Relaxed surfaces of V2NAu3 (P-3m1)

Miller indices refer to the conventional cell with roughly a = 2.9 Å, c = 22.9 Å. A slab's termination, or an adsorbate's site, needn't be the most stable one. Unless it was free, the lattice is the bulk crystal's, which may come from another functional.

A (0001) slab (12 Au, 4 N and 8 V atoms), relaxed in r2SCAN:
24
Lattice="2.9113 0 0 0 5.0484 0 0 0 35.0726" pbc="T T F"
Au 0 1.691 7.263
Au 1.456 4.215 7.263
Au 0 0.008 9.695
Au 1.456 2.532 9.695
Au 1.456 0.847 12.094
Au 0 3.372 12.094
V 0 1.693 14.286
V 1.456 4.217 14.286
N 0 0.007 15.352
N 1.456 2.531 15.352
V 1.456 0.852 16.43
V 0 3.377 16.43
V 0 1.69 18.643
V 1.456 4.214 18.643
N 0 0.011 19.72
N 1.456 2.535 19.72
V 1.456 0.849 20.787
V 0 3.373 20.787
Au 0 1.695 22.978
Au 1.456 4.219 22.978
Au 0 0.01 25.378
Au 1.456 2.534 25.378
Au 1.456 0.851 27.809
Au 0 3.375 27.809
